Relaxed structures from a DFT study of CH3NC(CH3)NCH2 adsorbed on Sc/Si-terminated ScSi(010) (axes c < a < b)

They can include metastable forms and reference structures, such as a clean host or a free molecule. Learned potentials proposed many of the starting structures, and made any amorphous part.

A slab (C4H8N2Sc32Si32), relaxed in rev-vdW-DF2 with the first 32 atoms held:
78
Lattice="10.8048 0 0 -0.896 10.7675 0 0 0 25" pbc="T T F"
Sc 0.619 0.673 6
Sc 6.022 0.673 6
Sc 3.096 3.365 6
Sc 8.499 3.365 6
Sc 0.171 6.057 6
Sc 5.574 6.057 6
Sc 2.648 8.749 6
Sc 8.051 8.749 6
Si 3.321 0.673 6.562
Si 8.723 0.673 6.562
Si 0.395 3.365 6.562
Si 5.798 3.365 6.562
Si 2.873 6.057 6.562
Si 8.275 6.057 6.562
Si -0.053 8.749 6.562
Si 5.35 8.749 6.562
Si 4.559 2.019 8.182
Si 9.961 2.019 8.182
Si 1.634 4.711 8.182
Si 7.036 4.711 8.182
Si 4.111 7.403 8.182
Si 9.514 7.403 8.182
Si 1.186 10.095 8.182
Si 6.588 10.095 8.182
Sc 1.858 2.019 8.744
Sc 7.26 2.019 8.744
Sc 4.335 4.711 8.744
Sc 9.738 4.711 8.744
Sc 1.41 7.403 8.744
Sc 6.812 7.403 8.744
Sc 3.887 10.095 8.744
Sc 9.289 10.095 8.744
Sc 4.56 2.026 10.94
Sc 9.955 2.009 10.938
Sc 1.619 4.734 10.919
Sc 4.109 7.423 10.936
Sc 9.514 7.382 10.939
Sc 1.194 10.107 10.948
Sc 6.585 10.075 10.928
Sc 7.039 4.69 10.958
Si 1.845 2.026 11.516
Si 7.263 2.008 11.51
Si 4.341 4.733 11.452
Si 9.733 4.69 11.531
Si 1.407 7.421 11.512
Si 6.812 7.379 11.501
Si 3.879 10.1 11.501
Si 9.3 10.085 11.484
Si 3.072 3.471 13
Si 0.623 0.643 13.124
Si 6.053 0.621 13.095
Si 8.475 3.343 13.191
Si 5.561 6.016 13.173
Si 0.158 6.05 13.171
Si 8.062 8.731 13.154
Si 2.647 8.812 13.184
Sc 8.732 0.642 13.575
Sc 8.255 6.047 13.593
Sc 2.859 6.092 13.566
Sc -0.052 8.749 13.591
Sc 5.364 8.722 13.572
Sc 5.67 3.234 13.717
Sc 3.388 0.924 13.828
Sc 0.432 3.317 13.76
N 3.002 1.984 15.628
C 4.439 2.202 15.614
N 0.97 3.078 15.855
H 4.715 3.231 15.951
H 5.014 1.473 16.215
H 9.893 3.938 16.193
C 2.185 2.763 16.336
C 0.011 3.718 16.756
H 0.375 4.674 17.174
H 10.531 3.059 17.597
H 2.789 4.433 17.587
C 2.651 3.339 17.653
H 3.601 2.887 17.96
H 1.901 3.162 18.438

A slab (C4H8N2Sc32Si32), relaxed in rev-vdW-DF2 with the first 32 atoms held:
78
Lattice="10.8048 0 0 -0.896 10.7675 0 0 0 25" pbc="T T F"
Sc 0.619 0.673 6
Sc 6.022 0.673 6
Sc 3.096 3.365 6
Sc 8.499 3.365 6
Sc 0.171 6.057 6
Sc 5.574 6.057 6
Sc 2.648 8.749 6
Sc 8.051 8.749 6
Si 3.321 0.673 6.562
Si 8.723 0.673 6.562
Si 0.395 3.365 6.562
Si 5.798 3.365 6.562
Si 2.873 6.057 6.562
Si 8.275 6.057 6.562
Si -0.053 8.749 6.562
Si 5.35 8.749 6.562
Si 4.559 2.019 8.182
Si 9.961 2.019 8.182
Si 1.634 4.711 8.182
Si 7.036 4.711 8.182
Si 4.111 7.403 8.182
Si 9.514 7.403 8.182
Si 1.186 10.095 8.182
Si 6.588 10.095 8.182
Sc 1.858 2.019 8.744
Sc 7.26 2.019 8.744
Sc 4.335 4.711 8.744
Sc 9.738 4.711 8.744
Sc 1.41 7.403 8.744
Sc 6.812 7.403 8.744
Sc 3.887 10.095 8.744
Sc 9.289 10.095 8.744
Sc 4.564 2.013 10.927
Sc 9.965 2.023 10.944
Sc 7.047 4.699 10.925
Sc 9.507 7.408 10.927
Sc 1.173 10.105 10.925
Sc 6.574 10.08 10.945
Sc 1.644 4.722 10.96
Sc 4.109 7.401 10.952
Si 1.86 2.03 11.511
Si 7.268 2.007 11.499
Si 4.346 4.701 11.5
Si 9.748 4.715 11.51
Si 1.399 7.413 11.5
Si 6.808 7.391 11.495
Si 3.875 10.09 11.495
Si 9.276 10.102 11.499
Si 3.122 3.353 13.121
Si 5.604 6.029 13.12
Si 0.157 6.083 13.12
Si 2.617 8.777 13.12
Si 6.018 0.642 13.168
Si 0.613 0.691 13.158
Si 8.517 3.36 13.158
Si 8.02 8.743 13.168
Sc 3.318 0.676 13.571
Sc 8.714 0.665 13.583
Sc 5.817 3.341 13.569
Sc 8.277 6.055 13.571
Sc 5.285 8.679 13.647
Sc -0.078 8.767 13.569
Sc 2.891 6.078 13.747
Sc 0.447 3.423 13.784
N 2.35 5.492 15.662
N 0.795 3.812 15.881
C 3.295 6.524 15.981
H 10.187 2.288 16.132
C 1.623 4.715 16.443
H 4.212 6.173 16.481
H 2.866 7.409 16.479
C 0 2.96 16.755
H 0.616 2.312 17.406
H 10.106 3.529 17.396
C 1.719 4.836 17.942
H 2.442 5.614 18.212
H 2.032 3.882 18.395
H 0.74 5.089 18.379

A slab (C4H8N2Sc32Si32), relaxed in rev-vdW-DF2 with the first 32 atoms held:
78
Lattice="10.8048 0 0 -0.896 10.7675 0 0 0 25" pbc="T T F"
Sc 0.619 0.673 6
Sc 6.022 0.673 6
Sc 3.096 3.365 6
Sc 8.499 3.365 6
Sc 0.171 6.057 6
Sc 5.574 6.057 6
Sc 2.648 8.749 6
Sc 8.051 8.749 6
Si 3.321 0.673 6.562
Si 8.723 0.673 6.562
Si 0.395 3.365 6.562
Si 5.798 3.365 6.562
Si 2.873 6.057 6.562
Si 8.275 6.057 6.562
Si -0.053 8.749 6.562
Si 5.35 8.749 6.562
Si 4.559 2.019 8.182
Si 9.961 2.019 8.182
Si 1.634 4.711 8.182
Si 7.036 4.711 8.182
Si 4.111 7.403 8.182
Si 9.514 7.403 8.182
Si 1.186 10.095 8.182
Si 6.588 10.095 8.182
Sc 1.858 2.019 8.744
Sc 7.26 2.019 8.744
Sc 4.335 4.711 8.744
Sc 9.738 4.711 8.744
Sc 1.41 7.403 8.744
Sc 6.812 7.403 8.744
Sc 3.887 10.095 8.744
Sc 9.289 10.095 8.744
Sc 4.547 2.01 10.948
Sc 9.938 2.028 10.922
Sc 1.641 4.715 10.935
Sc 7.057 4.712 10.937
Sc 4.127 7.412 10.924
Sc 1.182 10.093 10.945
Sc 6.568 10.097 10.94
Sc 9.529 7.399 10.954
Si 1.854 2.024 11.522
Si 7.239 2.02 11.515
Si 4.347 4.705 11.473
Si 9.755 4.715 11.533
Si 1.415 7.398 11.499
Si 6.834 7.407 11.502
Si 3.88 10.109 11.505
Si 9.269 10.083 11.456
Si 0.518 0.688 12.999
Si 3.136 3.363 13.095
Si 2.698 8.722 13.067
Si 5.948 0.669 13.2
Si 8.501 3.373 13.171
Si 5.592 6.048 13.15
Si 0.191 6.085 13.186
Si 8.086 8.762 13.172
Sc 8.683 0.679 13.574
Sc 5.794 3.367 13.589
Sc 2.904 6.048 13.558
Sc 8.284 6.073 13.594
Sc 5.371 8.736 13.572
Sc 0.437 3.342 13.757
Sc 0.054 8.883 13.754
Sc 3.085 0.583 13.921
N 0.976 9.944 15.481
N 1.904 1.469 15.662
C 1.289 2.736 15.881
H 1.627 7.975 15.939
H 2.06 3.52 15.972
C 1.388 0.347 16.094
H 10.124 0.715 16.405
C 1.517 8.958 16.429
H 0.615 2.774 16.753
H 2.52 9.247 16.801
C 0.179 0.298 16.977
H 0.861 8.819 17.308
H 9.836 10.038 17.268
H 0.281 0.923 17.878

A slab (C4H8N2Sc32Si32), relaxed in rev-vdW-DF2 with the first 32 atoms held:
78
Lattice="10.8048 0 0 -0.896 10.7675 0 0 0 25" pbc="T T F"
Sc 0.619 0.673 6
Sc 6.022 0.673 6
Sc 3.096 3.365 6
Sc 8.499 3.365 6
Sc 0.171 6.057 6
Sc 5.574 6.057 6
Sc 2.648 8.749 6
Sc 8.051 8.749 6
Si 3.321 0.673 6.562
Si 8.723 0.673 6.562
Si 0.395 3.365 6.562
Si 5.798 3.365 6.562
Si 2.873 6.057 6.562
Si 8.275 6.057 6.562
Si -0.053 8.749 6.562
Si 5.35 8.749 6.562
Si 4.559 2.019 8.182
Si 9.961 2.019 8.182
Si 1.634 4.711 8.182
Si 7.036 4.711 8.182
Si 4.111 7.403 8.182
Si 9.514 7.403 8.182
Si 1.186 10.095 8.182
Si 6.588 10.095 8.182
Sc 1.858 2.019 8.744
Sc 7.26 2.019 8.744
Sc 4.335 4.711 8.744
Sc 9.738 4.711 8.744
Sc 1.41 7.403 8.744
Sc 6.812 7.403 8.744
Sc 3.887 10.095 8.744
Sc 9.289 10.095 8.744
Sc 4.545 2.01 10.926
Sc 1.614 4.71 10.937
Sc 7.029 4.707 10.934
Sc 4.124 7.413 10.947
Sc 9.539 7.395 10.921
Sc 1.209 10.094 10.94
Sc 6.595 10.097 10.946
Sc 9.947 2.023 10.954
Si 1.838 2.016 11.501
Si 7.256 2.024 11.501
Si 4.323 4.718 11.472
Si 9.72 4.708 11.533
Si 1.433 7.403 11.514
Si 6.818 7.399 11.52
Si 3.897 10.082 11.507
Si 9.313 10.107 11.456
Si 8.155 8.733 12.998
Si 5.975 0.698 13.075
Si 5.534 6.059 13.092
Si 0.586 0.662 13.172
Si 8.481 3.342 13.185
Si 3.08 3.375 13.15
Si 0.169 6.05 13.172
Si 2.724 8.753 13.2
Sc 3.301 0.687 13.573
Sc 0.387 3.351 13.593
Sc 5.767 3.377 13.558
Sc 2.877 6.056 13.588
Sc -0.011 8.745 13.573
Sc 8.622 0.539 13.754
Sc 8.23 6.085 13.762
Sc 5.587 8.832 13.913
N 6.863 10.238 15.483
N 6.765 7.951 15.651
H 7.414 1.534 15.88
C 7.356 6.669 15.881
H 6.568 5.902 15.965
C 7.283 9.061 16.115
C 7.324 0.548 16.379
H 9.323 8.633 16.51
H 6.259 0.444 16.667
H 8.012 6.621 16.765
C 8.456 9.074 17.048
H 7.925 0.597 17.303
H 8.729 10.092 17.351
H 8.298 8.454 17.944

A slab (C4H8N2Sc32Si32), relaxed in rev-vdW-DF2 with the first 32 atoms held:
78
Lattice="10.8048 0 0 -0.896 10.7675 0 0 0 25" pbc="T T F"
Sc 0.619 0.673 6
Sc 6.022 0.673 6
Sc 3.096 3.365 6
Sc 8.499 3.365 6
Sc 0.171 6.057 6
Sc 5.574 6.057 6
Sc 2.648 8.749 6
Sc 8.051 8.749 6
Si 3.321 0.673 6.562
Si 8.723 0.673 6.562
Si 0.395 3.365 6.562
Si 5.798 3.365 6.562
Si 2.873 6.057 6.562
Si 8.275 6.057 6.562
Si -0.053 8.749 6.562
Si 5.35 8.749 6.562
Si 4.559 2.019 8.182
Si 9.961 2.019 8.182
Si 1.634 4.711 8.182
Si 7.036 4.711 8.182
Si 4.111 7.403 8.182
Si 9.514 7.403 8.182
Si 1.186 10.095 8.182
Si 6.588 10.095 8.182
Sc 1.858 2.019 8.744
Sc 7.26 2.019 8.744
Sc 4.335 4.711 8.744
Sc 9.738 4.711 8.744
Sc 1.41 7.403 8.744
Sc 6.812 7.403 8.744
Sc 3.887 10.095 8.744
Sc 9.289 10.095 8.744
Sc 4.55 2.01 10.933
Sc 9.939 2.022 10.936
Sc 1.641 4.72 10.941
Sc 7.059 4.705 10.92
Sc 4.119 7.406 10.946
Sc 9.541 7.406 10.936
Sc 1.176 10.084 10.932
Sc 6.573 10.104 10.952
Si 1.843 2.023 11.466
Si 7.239 2.02 11.534
Si 4.342 4.707 11.522
Si 9.755 4.714 11.513
Si 1.422 7.393 11.51
Si 6.838 7.416 11.455
Si 3.882 10.092 11.517
Si 9.271 10.094 11.498
Si 5.676 6.054 13.005
Si 0.603 0.682 13.15
Si 3.052 3.357 13.084
Si 2.607 8.761 13.113
Si 6.003 0.665 13.182
Si 8.489 3.364 13.175
Si 0.236 6.06 13.191
Si 8.024 8.742 13.165
Sc 3.29 0.684 13.563
Sc 8.717 0.664 13.589
Sc 0.395 3.365 13.582
Sc 8.311 6.058 13.566
Sc -0.071 8.76 13.574
Sc 5.734 3.417 13.779
Sc 3.077 6.092 13.837
Sc 5.265 8.616 13.755
N 4.267 5.349 15.55
N 4.582 7.626 15.572
H 4.574 9.742 15.699
C 4.803 4.034 15.853
H 3.989 3.308 16.018
C 4.632 6.427 16.233
C 4.485 8.849 16.363
H 5.472 4.025 16.729
H 3.5 8.964 16.858
H 5.281 8.952 17.12
C 5.181 6.348 17.633
H 6.286 6.401 17.629
H 4.89 5.405 18.112
H 4.819 7.179 18.25
